Relaxed surfaces of GaGe3Ti4Te4 (P-42m)

Miller indices refer to the conventional cell with roughly a = 5.2 Å, c = 8.6 Å. A slab's termination, or an adsorbate's site, needn't be the most stable one. Unless it was free, the lattice is the bulk crystal's, which may come from another functional.

A (001) slab (2 Ga, 6 Ge, 8 Te and 8 Ti atoms), relaxed in RPBE:
24
Lattice="5.3695 0 0 0 5.3695 0 0 0 29.3334" pbc="T T F"
Te 1.327 1.327 7.224
Te 4.043 4.043 7.224
Ti 4.007 1.363 8.416
Ti 1.363 4.007 8.416
Ga 0 0 10.488
Ge 2.685 0 10.488
Ge 0 2.685 10.488
Ge 2.685 2.685 10.49
Ti 1.358 1.358 12.571
Ti 4.012 4.012 12.571
Te 4.034 1.335 13.626
Te 1.335 4.034 13.626
Te 1.335 1.335 15.708
Te 4.034 4.034 15.708
Ti 4.012 1.358 16.762
Ti 1.358 4.012 16.762
Ga 0 0 18.845
Ge 2.685 0 18.845
Ge 0 2.685 18.845
Ge 2.685 2.685 18.844
Ti 1.363 1.363 20.917
Ti 4.007 4.007 20.917
Te 4.043 1.327 22.11
Te 1.327 4.043 22.11

A (001) slab with Cl added as an adsorbate (1 Cl, 4 Ga, 12 Ge, 16 Te and 16 Ti atoms), relaxed in RPBE with the first 24 atoms held:
49
Lattice="5.3695 5.3695 0 -5.3695 5.3695 0 0 0 29.3334" pbc="T T F"
Te 1.327 1.327 5.974
Te -1.327 4.043 5.974
Te 4.043 4.043 5.974
Te 1.327 6.696 5.974
Ti -1.363 1.363 7.166
Ti -4.007 4.007 7.166
Ti 1.363 4.007 7.166
Ti -1.363 6.732 7.166
Ga 0 0 9.238
Ge -2.685 2.685 9.24
Ge 0 2.685 9.238
Ge 2.685 2.685 9.24
Ge -2.685 5.369 9.238
Ga 0 5.369 9.238
Ge 2.685 5.369 9.238
Ge 0 8.054 9.238
Ti 1.358 1.358 11.321
Ti -1.358 4.012 11.321
Ti 4.012 4.012 11.321
Ti 1.358 6.727 11.321
Te -1.335 1.335 12.376
Te -4.034 4.034 12.376
Te 1.335 4.034 12.376
Te -1.335 6.705 12.376
Te 1.333 1.333 14.499
Te -1.335 4.034 14.486
Te 4.036 4.036 14.509
Te 1.335 6.704 14.492
Ti -1.361 1.375 15.545
Ti -3.994 4.008 15.545
Ti 1.344 4.011 15.54
Ti -1.358 6.714 15.54
Ga 0.013 0.013 17.587
Ge 2.678 2.678 17.591
Ge 2.677 5.373 17.597
Ge 0.004 8.046 17.597
Ge -2.679 2.691 17.654
Ge -0.004 2.698 17.657
Ge -2.672 5.365 17.657
Ga -0.009 5.361 17.66
Ti 4 4 19.607
Ti 1.383 1.383 19.7
Ti 1.368 6.737 19.703
Ti -1.363 4.006 19.876
Te 1.434 4.049 20.846
Te 4.055 6.596 20.819
Te -1.32 6.804 20.846
Te 1.227 9.424 20.819
Cl -1.361 4.009 22.42
